Relaxed structures from a DFT study of Cl on Se's site beside a vacancy of Se across the layer in free-standing monolayer 2H-WSe2

They can include metastable forms and reference structures, such as a clean host or a free molecule. Learned potentials proposed many of the starting structures, and made any amorphous part.

A slab (ClSe70W36, charge +2, net moment 1 μB), relaxed in r2SCAN+rVV10:
107
Lattice="19.7951 0 0 -9.8975 17.143 0 0 0 19" pbc="T T F"
Se 6.558 1.903 7.785
Se 9.896 1.907 7.771
Se 13.24 1.907 7.784
Se -1.593 4.641 7.85
Se 1.593 4.639 7.847
Se 4.918 4.746 7.785
Se 14.873 4.746 7.79
Se 8.24 4.757 7.764
Se 11.557 4.753 7.764
Se -3.281 7.58 7.784
Se -0.002 7.561 7.811
Se 3.283 7.582 7.786
Se 6.589 7.61 7.762
Se 9.896 7.62 7.755
Se 13.209 7.613 7.763
Se -4.951 10.476 7.771
Se -1.645 10.459 7.781
Se 1.648 10.456 7.779
Se 4.947 10.477 7.772
Se 8.251 10.488 7.762
Se 11.546 10.485 7.764
Se -3.314 13.34 7.782
Se -0.001 13.334 7.778
Se 3.316 13.343 7.779
Se -6.617 13.369 7.785
Se 6.621 13.366 7.786
Se 9.896 13.368 7.785
Se -4.998 16.219 7.804
Se -1.662 16.199 7.782
Se 1.665 16.195 7.782
Se 4.997 16.222 7.81
Se -8.322 16.296 7.85
Se 8.326 16.299 7.847
Se 3.171 1.916 7.85
Se 16.627 1.915 7.85
W 9.901 0.006 9.44
W 8.234 2.857 9.435
W 11.561 2.852 9.436
W 6.589 5.707 9.435
W 9.901 5.715 9.424
W 13.2 5.712 9.436
W -4.939 8.562 9.435
W 4.947 8.562 9.435
W 8.243 8.573 9.424
W 11.549 8.568 9.424
W -6.606 11.44 9.435
W -3.301 11.423 9.439
W 0.005 11.423 9.443
W 3.297 11.429 9.439
W 6.606 11.434 9.435
W 9.899 11.442 9.435
W -1.657 14.289 9.443
W 1.657 14.283 9.443
W 3.257 0.024 9.504
W 6.577 0.004 9.454
W 13.212 0.012 9.454
W 16.547 0.024 9.505
W 4.921 2.861 9.469
W 14.88 2.857 9.47
W -3.282 5.684 9.47
W 0.003 5.656 9.505
W 3.281 5.683 9.469
W -1.653 8.551 9.454
W 1.648 8.55 9.454
W -4.962 14.303 9.454
W 4.965 14.299 9.454
W 8.266 14.316 9.469
W 11.53 14.308 9.468
W 0 0.15 9.555
W -1.525 2.785 9.56
W 1.52 2.782 9.556
Se 6.593 1.908 11.117
Se 9.896 1.912 11.099
Se 13.204 1.912 11.12
Se 4.952 4.766 11.124
Se 8.251 4.765 11.095
Se 11.545 4.761 11.097
Se 14.838 4.767 11.122
Se -3.303 7.609 11.119
Se -0.002 7.61 11.13
Se 3.305 7.61 11.115
Se 6.601 7.616 11.096
Se 9.896 7.621 11.089
Se 13.196 7.62 11.096
Se -4.956 10.474 11.099
Se -1.649 10.473 11.108
Se 1.653 10.47 11.11
Se 4.952 10.474 11.098
Se 8.252 10.474 11.096
Se 11.545 10.472 11.095
Se -6.604 13.335 11.116
Se -3.304 13.33 11.107
Se -0.001 13.334 11.106
Se 3.306 13.333 11.11
Se 6.608 13.332 11.115
Se 9.896 13.329 11.124
Se -4.957 16.195 11.137
Se -1.649 16.196 11.107
Se 1.652 16.191 11.108
Se 4.955 16.197 11.132
Cl 0 1.905 11.245
Se 3.274 1.928 11.167
Se 16.523 1.927 11.173
Se -1.655 4.727 11.173
Se 1.657 4.723 11.172
Se -8.282 16.201 11.167
Se 8.286 16.203 11.171

A slab (ClSe70W36, charge +1), relaxed in r2SCAN+rVV10:
107
Lattice="19.7951 0 0 -9.8975 17.143 0 0 0 19" pbc="T T F"
Se 3.17 1.916 7.85
Se 6.559 1.906 7.787
Se 9.898 1.904 7.773
Se 13.236 1.906 7.788
Se 16.625 1.915 7.849
Se -1.595 4.643 7.849
Se 1.595 4.643 7.849
Se 4.922 4.746 7.788
Se 14.873 4.745 7.788
Se 8.239 4.756 7.766
Se 11.556 4.756 7.766
Se -3.281 7.583 7.787
Se 0 7.562 7.81
Se 3.281 7.583 7.787
Se 6.59 7.613 7.766
Se 9.898 7.618 7.758
Se 13.205 7.613 7.766
Se -4.949 10.475 7.773
Se -1.648 10.459 7.783
Se 1.648 10.459 7.783
Se 4.949 10.475 7.773
Se 8.248 10.486 7.766
Se 11.547 10.486 7.766
Se -3.312 13.342 7.783
Se 0 13.332 7.78
Se 3.313 13.342 7.783
Se -6.62 13.366 7.787
Se 6.62 13.366 7.788
Se 9.898 13.363 7.788
Se -4.997 16.218 7.81
Se -1.664 16.197 7.783
Se 1.664 16.197 7.783
Se 4.997 16.218 7.81
Se -8.323 16.296 7.849
Se 8.323 16.296 7.85
W 9.898 0.002 9.44
W 8.237 2.856 9.436
W 11.558 2.856 9.436
W 6.591 5.709 9.436
W 9.898 5.713 9.425
W 13.204 5.709 9.436
W -4.943 8.561 9.436
W 4.944 8.561 9.436
W 8.247 8.571 9.425
W 11.548 8.571 9.425
W -6.604 11.437 9.436
W -3.302 11.426 9.44
W 0 11.422 9.443
W 3.302 11.426 9.44
W 6.604 11.437 9.436
W 9.898 11.436 9.436
W -1.655 14.288 9.444
W 1.655 14.288 9.444
W 3.252 0.026 9.503
W 6.581 0.007 9.454
W 13.214 0.007 9.454
W 16.542 0.026 9.504
W 4.916 2.858 9.469
W 14.879 2.858 9.469
W 0 5.659 9.503
W 3.284 5.684 9.469
W 16.511 5.684 9.469
W -1.648 8.551 9.454
W 1.648 8.552 9.454
W -4.964 14.296 9.454
W 4.964 14.296 9.454
W 8.266 14.312 9.469
W 11.529 14.312 9.469
W 0 0.147 9.555
W -1.521 2.782 9.555
W 1.521 2.782 9.555
Se 6.593 1.911 11.115
Se 9.898 1.91 11.099
Se 13.202 1.911 11.115
Se 4.956 4.765 11.121
Se 8.25 4.763 11.096
Se 11.545 4.763 11.096
Se 14.839 4.765 11.121
Se -3.303 7.61 11.115
Se 0 7.61 11.131
Se 3.303 7.61 11.115
Se 6.602 7.619 11.096
Se 9.898 7.618 11.089
Se 13.194 7.619 11.095
Se -4.954 10.472 11.098
Se -1.652 10.472 11.108
Se 1.652 10.472 11.108
Se 4.954 10.472 11.099
Se 8.249 10.472 11.096
Se 11.546 10.472 11.096
Se -6.607 13.333 11.115
Se -3.303 13.332 11.108
Se 0 13.332 11.106
Se 3.304 13.332 11.108
Se 6.607 13.333 11.115
Se 9.898 13.324 11.121
Se -4.956 16.194 11.131
Se -1.651 16.194 11.108
Se 1.651 16.194 11.108
Se 4.956 16.194 11.131
Cl 0 1.904 11.242
Se 3.272 1.928 11.167
Se 16.523 1.928 11.167
Se -1.657 4.725 11.167
Se 1.657 4.725 11.167
Se -8.283 16.201 11.167
Se 8.283 16.201 11.167

A slab (ClSe70W36, charge +1, net moment 2 μB), relaxed in r2SCAN+rVV10:
107
Lattice="19.7951 0 0 -9.8975 17.143 0 0 0 19" pbc="T T F"
Se 3.188 1.887 7.827
Se 6.563 1.898 7.789
Se 9.895 1.903 7.778
Se 13.235 1.912 7.796
Se 4.911 4.737 7.786
Se 14.867 4.747 7.806
Se 8.237 4.756 7.767
Se 11.556 4.755 7.773
Se -3.285 7.581 7.796
Se -0.008 7.559 7.808
Se 3.275 7.578 7.779
Se 6.588 7.608 7.764
Se 9.894 7.618 7.762
Se 13.204 7.615 7.774
Se -4.951 10.475 7.777
Se -1.648 10.458 7.784
Se 1.649 10.456 7.779
Se 4.947 10.474 7.77
Se 8.249 10.491 7.764
Se 11.549 10.487 7.768
Se -3.306 13.335 7.787
Se 0 13.331 7.78
Se 3.314 13.345 7.778
Se -6.614 13.368 7.789
Se 6.624 13.373 7.78
Se 9.898 13.373 7.788
Se -4.98 16.205 7.808
Se -1.657 16.196 7.786
Se 1.669 16.196 7.784
Se 4.997 16.222 7.811
Se -8.288 16.294 7.829
Se 16.613 1.929 7.858
Se -1.616 4.65 7.86
Se 1.586 4.609 7.862
Se 8.348 16.322 7.863
W 9.904 -0.001 9.444
W 8.234 2.857 9.439
W 11.551 2.854 9.443
W 6.582 5.702 9.434
W 9.896 5.712 9.43
W 13.196 5.715 9.448
W -4.943 8.565 9.443
W 4.94 8.556 9.43
W 8.241 8.576 9.424
W 11.543 8.572 9.43
W -6.604 11.442 9.439
W -3.301 11.421 9.444
W 0.005 11.42 9.443
W 3.3 11.43 9.435
W 6.601 11.442 9.431
W 9.901 11.441 9.435
W -1.65 14.288 9.447
W 1.655 14.284 9.443
W 3.283 0.01 9.507
W 13.212 0.009 9.459
W 16.532 0.036 9.504
W 0.087 0.169 9.545
W 1.539 2.693 9.54
W 4.919 2.847 9.468
W 14.872 2.858 9.487
W -0.012 5.666 9.503
W 3.28 5.685 9.465
W 16.502 5.691 9.487
W 1.642 8.546 9.45
W -1.648 8.555 9.458
W -8.258 14.315 9.469
W -4.953 14.293 9.459
W 4.968 14.296 9.451
W 8.265 14.32 9.467
W -3.313 17.14 9.459
W -1.593 2.823 9.6
Se 6.594 1.907 11.118
Se 9.891 1.907 11.104
Se 13.192 1.91 11.126
Se 1.649 4.7 11.143
Se 4.943 4.759 11.118
Se 8.242 4.765 11.098
Se 11.539 4.763 11.104
Se 14.829 4.769 11.138
Se -3.305 7.62 11.126
Se 0.001 7.608 11.133
Se 3.298 7.606 11.112
Se 6.596 7.616 11.091
Se 9.889 7.621 11.091
Se 13.189 7.627 11.104
Se -4.957 10.476 11.105
Se -1.647 10.473 11.111
Se 1.657 10.467 11.104
Se 4.952 10.471 11.092
Se 8.247 10.48 11.092
Se 11.544 10.477 11.098
Se -6.605 13.337 11.119
Se -3.296 13.326 11.112
Se 0.003 13.328 11.107
Se 3.308 13.332 11.106
Se 6.611 13.338 11.114
Se 9.894 13.334 11.117
Se -4.942 16.183 11.145
Se -1.644 16.192 11.113
Se 1.655 16.188 11.112
Se 4.958 16.191 11.131
Se 8.299 16.221 11.147
Cl -0.028 1.919 11.238
Se 3.282 1.916 11.173
Se 16.486 1.911 11.201
Se -1.661 4.768 11.198
Se -8.263 16.197 11.176

A slab (ClSe70W36, net moment 1 μB), relaxed in r2SCAN+rVV10:
107
Lattice="19.7951 0 0 -9.8975 17.143 0 0 0 19" pbc="T T F"
Se 3.186 1.886 7.829
Se 6.561 1.9 7.79
Se 9.898 1.903 7.778
Se 13.235 1.91 7.797
Se 4.915 4.738 7.787
Se 14.868 4.749 7.805
Se 8.237 4.754 7.768
Se 11.554 4.757 7.774
Se -3.286 7.583 7.797
Se -0.004 7.561 7.809
Se 3.275 7.577 7.781
Se 6.587 7.61 7.765
Se 9.896 7.619 7.762
Se 13.203 7.614 7.775
Se -4.948 10.475 7.779
Se -1.648 10.457 7.785
Se 1.647 10.459 7.78
Se 4.949 10.475 7.77
Se 8.249 10.489 7.766
Se 11.548 10.488 7.769
Se -3.307 13.337 7.787
Se 0.002 13.332 7.781
Se 3.313 13.343 7.78
Se -6.614 13.366 7.791
Se 6.623 13.374 7.782
Se 9.9 13.372 7.789
Se -4.978 16.206 7.811
Se -1.658 16.194 7.787
Se 1.667 16.198 7.785
Se 4.998 16.222 7.81
Se -8.288 16.294 7.829
Se 16.611 1.931 7.859
Se 1.585 4.612 7.862
Se -1.616 4.652 7.857
Se 8.348 16.32 7.865
W 9.901 0 9.444
W 8.236 2.854 9.438
W 11.553 2.856 9.443
W 6.587 5.705 9.434
W 9.893 5.713 9.429
W 13.197 5.713 9.447
W -4.946 8.566 9.443
W 1.646 8.551 9.45
W 4.937 8.559 9.43
W 8.244 8.573 9.424
W 11.545 8.574 9.43
W -6.602 11.438 9.439
W -3.299 11.425 9.444
W 0.001 11.421 9.443
W 3.302 11.426 9.435
W 6.602 11.443 9.431
W 9.899 11.441 9.435
W -1.649 14.285 9.447
W 1.656 14.287 9.443
W 3.281 0.008 9.506
W 6.589 0 9.458
W 13.214 0.005 9.458
W 16.531 0.036 9.503
W 0.087 0.168 9.545
W 1.539 2.698 9.54
W 4.913 2.848 9.467
W 14.869 2.861 9.485
W -0.015 5.666 9.503
W 3.281 5.68 9.464
W 16.503 5.692 9.485
W -1.647 8.553 9.458
W -8.258 14.318 9.469
W -4.955 14.292 9.459
W 4.965 14.299 9.45
W 8.268 14.317 9.467
W -1.584 2.824 9.594
Se 6.592 1.909 11.115
Se 9.894 1.908 11.103
Se 13.192 1.908 11.123
Se 1.648 4.702 11.143
Se 4.947 4.761 11.115
Se 8.243 4.763 11.096
Se 11.537 4.764 11.102
Se 14.831 4.77 11.136
Se -3.306 7.621 11.122
Se 0.004 7.609 11.13
Se 3.298 7.604 11.11
Se 6.595 7.618 11.09
Se 9.891 7.621 11.09
Se 13.189 7.624 11.102
Se -4.954 10.476 11.103
Se -1.648 10.472 11.11
Se 1.655 10.47 11.103
Se 4.954 10.472 11.091
Se 8.246 10.477 11.091
Se 11.543 10.478 11.097
Se -6.605 13.334 11.116
Se -3.297 13.328 11.112
Se 0.006 13.329 11.106
Se 3.307 13.33 11.103
Se 6.61 13.34 11.111
Se 9.897 13.333 11.117
Se -4.939 16.184 11.141
Se -1.644 16.19 11.111
Se 1.654 16.19 11.11
Se 4.96 16.191 11.131
Se 8.298 16.219 11.145
Cl -0.026 1.919 11.238
Se 3.28 1.915 11.171
Se 16.489 1.915 11.193
Se -1.663 4.765 11.194
Se -8.264 16.197 11.176

A slab (ClSe70W36, charge +1), relaxed in HSE06:
107
Lattice="19.7233 0 0 -9.8616 17.0809 0 0 0 19" pbc="T T F"
Se 6.536 1.899 7.799
Se 9.861 1.897 7.786
Se 13.187 1.899 7.799
Se 4.905 4.729 7.799
Se 8.209 4.739 7.778
Se 11.514 4.739 7.778
Se 14.818 4.729 7.798
Se 0 7.536 7.822
Se -3.27 7.556 7.799
Se 3.269 7.556 7.8
Se 6.566 7.585 7.778
Se 9.862 7.591 7.771
Se 13.157 7.586 7.778
Se -4.931 10.437 7.786
Se -1.642 10.422 7.796
Se 1.642 10.422 7.796
Se 4.931 10.437 7.786
Se 8.218 10.448 7.779
Se 11.505 10.448 7.778
Se -6.595 13.317 7.8
Se -3.3 13.293 7.796
Se 0 13.284 7.793
Se 3.3 13.293 7.796
Se 6.595 13.317 7.8
Se 9.862 13.314 7.799
Se -1.658 16.138 7.796
Se 1.657 16.137 7.795
Se -4.977 16.158 7.822
Se 4.978 16.158 7.822
Se 3.161 1.908 7.86
Se 16.562 1.908 7.859
Se -1.59 4.629 7.86
Se 1.59 4.628 7.861
Se -8.29 16.236 7.86
Se 8.291 16.235 7.86
W 9.861 0.002 9.45
W 8.207 2.846 9.445
W 11.516 2.846 9.444
W 6.567 5.689 9.445
W 9.861 5.692 9.435
W 13.156 5.689 9.445
W -4.926 8.53 9.445
W 4.926 8.53 9.445
W 8.217 8.54 9.435
W 11.506 8.54 9.435
W -6.58 11.395 9.445
W -3.29 11.385 9.45
W 6.58 11.396 9.445
W 9.862 11.395 9.445
W 3.243 0.025 9.512
W 6.557 0.007 9.463
W 13.166 0.007 9.463
W 16.481 0.025 9.511
W 4.898 2.849 9.476
W 14.825 2.848 9.475
W 0 5.64 9.512
W 3.272 5.662 9.477
W 16.45 5.663 9.476
W -1.642 8.52 9.464
W 1.641 8.521 9.464
W 0 11.38 9.453
W 3.29 11.385 9.45
W -4.945 14.245 9.463
W -1.649 14.236 9.453
W 1.649 14.236 9.453
W 4.946 14.245 9.463
W 8.237 14.261 9.476
W 11.486 14.261 9.476
W -0.001 0.142 9.563
W -1.52 2.775 9.563
W 1.52 2.774 9.564
Se 6.57 1.904 11.12
Se 9.862 1.903 11.104
Se 13.154 1.905 11.119
Se 4.938 4.748 11.126
Se 8.22 4.746 11.101
Se 11.503 4.746 11.101
Se 14.785 4.747 11.126
Se -3.291 7.582 11.12
Se 0 7.583 11.137
Se 3.291 7.582 11.12
Se 6.578 7.591 11.102
Se 9.862 7.591 11.095
Se 13.146 7.591 11.101
Se -4.936 10.434 11.105
Se -1.646 10.434 11.114
Se 1.646 10.434 11.114
Se 4.936 10.434 11.105
Se 8.219 10.435 11.101
Se 11.504 10.435 11.102
Se -6.583 13.285 11.12
Se -3.291 13.283 11.114
Se 0 13.284 11.112
Se 3.292 13.284 11.114
Se 6.583 13.285 11.12
Se 9.862 13.277 11.126
Se -4.936 16.134 11.138
Se -1.645 16.135 11.114
Se 1.645 16.135 11.114
Se 4.937 16.135 11.137
Cl -0.001 1.896 11.229
Se 3.262 1.921 11.172
Se 16.461 1.922 11.171
Se -1.653 4.708 11.171
Se 1.652 4.708 11.172
Se -8.252 16.141 11.172
Se 8.252 16.141 11.172

A slab (ClSe70W36, net moment 1 μB), relaxed in HSE06:
107
Lattice="19.7233 0 0 -9.8616 17.0809 0 0 0 19" pbc="T T F"
Se 3.177 1.877 7.843
Se 6.538 1.894 7.804
Se 9.862 1.897 7.79
Se 13.186 1.904 7.809
Se 4.899 4.722 7.799
Se 8.208 4.737 7.78
Se 11.513 4.741 7.786
Se 14.814 4.732 7.817
Se -0.003 7.535 7.822
Se 3.264 7.55 7.794
Se -3.274 7.557 7.809
Se 6.564 7.583 7.776
Se 9.861 7.591 7.773
Se 13.156 7.587 7.786
Se -4.929 10.438 7.791
Se -1.641 10.42 7.797
Se 1.642 10.421 7.792
Se 4.932 10.438 7.781
Se 11.507 10.45 7.78
Se 8.22 10.451 7.776
Se -6.589 13.318 7.804
Se -3.294 13.29 7.8
Se 0.003 13.284 7.793
Se 3.302 13.295 7.792
Se 6.6 13.325 7.794
Se 9.866 13.323 7.799
Se -4.959 16.148 7.825
Se -1.651 16.135 7.8
Se 1.661 16.139 7.797
Se -8.254 16.235 7.841
Se 4.98 16.164 7.822
Se 16.547 1.925 7.872
Se -1.611 4.638 7.87
Se 1.582 4.597 7.876
Se 8.318 16.258 7.877
W 8.207 2.844 9.447
W 6.564 5.685 9.442
W 9.857 5.693 9.437
W 4.921 8.529 9.439
W 8.214 8.542 9.431
W 11.503 8.544 9.437
W -6.578 11.397 9.447
W 3.291 11.385 9.443
W 6.58 11.401 9.438
W 9.864 11.399 9.442
W 3.27 0.008 9.519
W 6.566 0.001 9.469
W 9.865 0.001 9.453
W 13.166 0.006 9.466
W 16.472 0.033 9.512
W 4.896 2.839 9.476
W 11.511 2.847 9.451
W 14.814 2.852 9.493
W -0.012 5.647 9.512
W 3.271 5.659 9.473
W 13.15 5.693 9.455
W 16.443 5.673 9.494
W -4.928 8.536 9.451
W -1.64 8.524 9.467
W 1.64 8.521 9.459
W -3.286 11.384 9.453
W 0.003 11.38 9.451
W -4.936 14.24 9.469
W -1.642 14.233 9.456
W 1.651 14.235 9.451
W 4.947 14.247 9.458
W -8.229 14.266 9.477
W 8.24 14.264 9.474
W 0.088 0.161 9.556
W 1.541 2.691 9.554
W -1.587 2.819 9.607
Se 6.569 1.903 11.121
Se 9.858 1.901 11.108
Se 13.143 1.902 11.127
Se 1.644 4.688 11.149
Se 4.931 4.745 11.121
Se 8.214 4.747 11.101
Se 11.496 4.748 11.107
Se 14.776 4.754 11.14
Se -3.294 7.596 11.128
Se 0.005 7.584 11.136
Se 3.287 7.578 11.115
Se 6.572 7.591 11.095
Se 9.856 7.594 11.094
Se 13.141 7.598 11.107
Se -4.936 10.439 11.108
Se -1.641 10.435 11.115
Se 1.651 10.433 11.108
Se 4.937 10.435 11.096
Se 8.217 10.44 11.095
Se 11.501 10.44 11.101
Se -6.581 13.285 11.121
Se -3.283 13.279 11.118
Se 0.007 13.282 11.111
Se 3.296 13.282 11.108
Se 6.587 13.291 11.115
Se 9.862 13.283 11.121
Se -4.918 16.124 11.148
Se -1.637 16.131 11.118
Se 1.649 16.131 11.115
Se 4.941 16.132 11.135
Cl -0.028 1.913 11.227
Se 3.273 1.909 11.181
Se 16.423 1.905 11.201
Se -1.657 4.755 11.203
Se -8.233 16.135 11.183
Se 8.267 16.158 11.15

A slab (ClSe70W36, charge -1), relaxed in r2SCAN+rVV10:
107
Lattice="19.7951 0 0 -9.8975 17.143 0 0 0 19" pbc="T T F"
Se 9.891 7.622 7.749
Se 3.213 1.861 7.797
Se 6.567 1.894 7.78
Se 9.9 1.901 7.768
Se 13.235 1.91 7.789
Se 4.902 4.732 7.78
Se 8.231 4.752 7.755
Se 11.549 4.758 7.762
Se 14.86 4.753 7.799
Se -3.285 7.582 7.789
Se -0.009 7.553 7.803
Se 3.265 7.571 7.769
Se 6.579 7.61 7.752
Se 13.2 7.618 7.763
Se -4.945 10.474 7.769
Se -1.644 10.451 7.778
Se 1.647 10.455 7.772
Se 4.947 10.477 7.758
Se 8.246 10.497 7.752
Se 11.546 10.495 7.755
Se -3.297 13.331 7.778
Se 0.009 13.328 7.773
Se 3.316 13.346 7.772
Se -6.606 13.365 7.78
Se 6.623 13.387 7.768
Se 9.9 13.389 7.78
Se -4.956 16.194 7.797
Se -1.647 16.188 7.778
Se 1.673 16.198 7.778
Se 5.001 16.231 7.803
Se -8.254 16.288 7.798
Se 16.609 1.945 7.854
Se -1.63 4.64 7.856
Se 1.564 4.577 7.88
Se 8.363 16.357 7.879
W 8.237 2.852 9.426
W 11.551 2.858 9.432
W 6.58 5.703 9.419
W 9.886 5.714 9.414
W 13.187 5.718 9.436
W 1.642 8.546 9.441
W 4.929 8.559 9.417
W 8.237 8.577 9.408
W 11.541 8.58 9.414
W 14.847 8.566 9.432
W -6.6 11.439 9.426
W -3.293 11.421 9.435
W 0.004 11.419 9.435
W 3.302 11.427 9.425
W 9.898 11.45 9.419
W 6.599 11.452 9.417
W -4.942 14.285 9.449
W -1.641 14.28 9.438
W 1.66 14.287 9.435
W 4.967 14.305 9.441
W -3.296 17.136 9.449
W 0.009 17.141 9.435
W 13.216 0.005 9.453
W 16.507 0.065 9.502
W 0.181 0.202 9.524
W 1.571 2.599 9.527
W 4.918 2.835 9.457
W 14.859 2.869 9.482
W -0.051 5.67 9.502
W 3.271 5.679 9.455
W 16.491 5.696 9.482
W -1.645 8.551 9.453
W -8.245 14.323 9.457
W 8.264 14.328 9.455
W -6.584 17.136 9.497
W -1.602 2.824 9.608
Se 6.598 1.905 11.104
Se 9.894 1.908 11.091
Se 13.185 1.911 11.116
Se 1.639 4.668 11.111
Se 4.938 4.756 11.098
Se 8.236 4.764 11.081
Se 11.529 4.768 11.089
Se 14.816 4.779 11.131
Se -3.311 7.624 11.116
Se 0.002 7.606 11.13
Se 3.292 7.599 11.101
Se 6.589 7.618 11.073
Se 9.885 7.625 11.072
Se 13.181 7.63 11.089
Se -4.954 10.476 11.091
Se -1.645 10.469 11.103
Se 1.658 10.467 11.093
Se 4.955 10.473 11.077
Se 8.244 10.484 11.072
Se 11.539 10.484 11.081
Se -6.6 13.332 11.105
Se -3.288 13.322 11.103
Se 0.012 13.326 11.098
Se 3.311 13.331 11.093
Se 6.613 13.35 11.101
Se 9.897 13.346 11.098
Se -4.918 16.172 11.137
Se -1.634 16.186 11.103
Se 1.657 16.19 11.103
Se 4.96 16.194 11.13
Se 8.324 16.247 11.11
Se 3.308 1.894 11.177
Se 16.469 1.927 11.196
Se -1.683 4.771 11.194
Se -8.236 16.19 11.175
Cl -0.041 1.93 11.251

A slab (ClSe70W36, charge -1, net moment 2 μB), relaxed in r2SCAN+rVV10:
107
Lattice="19.7951 0 0 -9.8975 17.143 0 0 0 19" pbc="T T F"
Se 6.556 1.904 7.801
Se 9.897 1.903 7.786
Se 13.238 1.904 7.801
Se 4.916 4.742 7.81
Se 14.879 4.742 7.809
Se 8.237 4.755 7.781
Se 11.558 4.755 7.78
Se -3.278 7.582 7.801
Se 0 7.568 7.823
Se 3.278 7.582 7.802
Se 6.588 7.611 7.781
Se 9.897 7.618 7.774
Se 13.207 7.611 7.781
Se -4.948 10.476 7.786
Se -1.648 10.461 7.791
Se 1.648 10.461 7.791
Se 4.948 10.476 7.786
Se 8.248 10.488 7.781
Se 11.547 10.488 7.781
Se -3.31 13.341 7.791
Se 0 13.332 7.789
Se 3.31 13.341 7.791
Se -6.619 13.369 7.802
Se 6.619 13.369 7.802
Se 9.897 13.371 7.81
Se -4.992 16.215 7.824
Se -1.662 16.195 7.791
Se 1.662 16.195 7.791
Se 4.992 16.215 7.823
Se 3.175 1.914 7.858
Se 16.62 1.914 7.857
Se -1.597 4.648 7.858
Se 1.597 4.648 7.858
Se -8.319 16.292 7.858
Se 8.319 16.292 7.859
W 8.237 2.853 9.447
W 11.557 2.853 9.447
W 6.59 5.708 9.45
W 9.897 5.711 9.438
W 13.205 5.708 9.45
W -4.941 8.563 9.447
W 4.941 8.563 9.447
W 8.246 8.572 9.438
W 11.549 8.572 9.438
W -6.601 11.438 9.447
W -3.299 11.428 9.449
W 3.298 11.428 9.449
W 6.601 11.438 9.447
W 0 17.141 9.449
W 3.266 0.018 9.515
W 6.587 0 9.465
W 13.208 0 9.465
W 16.529 0.019 9.515
W 4.917 2.852 9.486
W 14.877 2.852 9.486
W -3.28 5.688 9.486
W 0 5.675 9.515
W 3.28 5.688 9.486
W -1.645 8.56 9.465
W 1.645 8.56 9.465
W 0 11.424 9.452
W 9.898 11.437 9.45
W -8.26 14.314 9.487
W -4.955 14.294 9.465
W -1.653 14.287 9.452
W 1.653 14.287 9.452
W 4.955 14.294 9.465
W 8.26 14.314 9.487
W 0.001 0.106 9.577
W -1.558 2.802 9.576
W 1.557 2.803 9.577
Se 6.595 1.906 11.126
Se 9.897 1.907 11.107
Se 13.199 1.906 11.126
Se 4.952 4.763 11.133
Se 8.249 4.761 11.106
Se 11.546 4.761 11.106
Se 14.843 4.763 11.133
Se -3.3 7.614 11.126
Se 0 7.616 11.141
Se 3.3 7.615 11.126
Se 6.599 7.619 11.106
Se 9.898 7.618 11.098
Se 13.196 7.619 11.106
Se -4.951 10.474 11.107
Se -1.651 10.476 11.117
Se 1.651 10.476 11.117
Se 4.951 10.474 11.107
Se 8.248 10.474 11.106
Se 11.547 10.474 11.106
Se -6.602 13.334 11.126
Se -3.299 13.331 11.117
Se 0 13.332 11.113
Se 3.299 13.331 11.117
Se 6.602 13.334 11.126
Se 9.898 13.329 11.133
Se -4.95 16.19 11.141
Se -1.648 16.19 11.117
Se 1.648 16.19 11.117
Se 4.95 16.19 11.141
Cl 0 1.904 11.226
Se 3.291 1.912 11.19
Se 16.503 1.912 11.19
Se -1.653 4.75 11.19
Se 1.653 4.75 11.19
Se -8.258 16.192 11.19
Se 8.259 16.193 11.19
